Relaxed crystal structures

TbZn (Pm-3m), relaxed in PBEsol:
{"group": "Pm-3m", "cell": {"a": 3.516}, "sites": [["Tb", "1a", 0, 0, 0], ["Zn", "1b", 0.5, 0.5, 0.5]]}
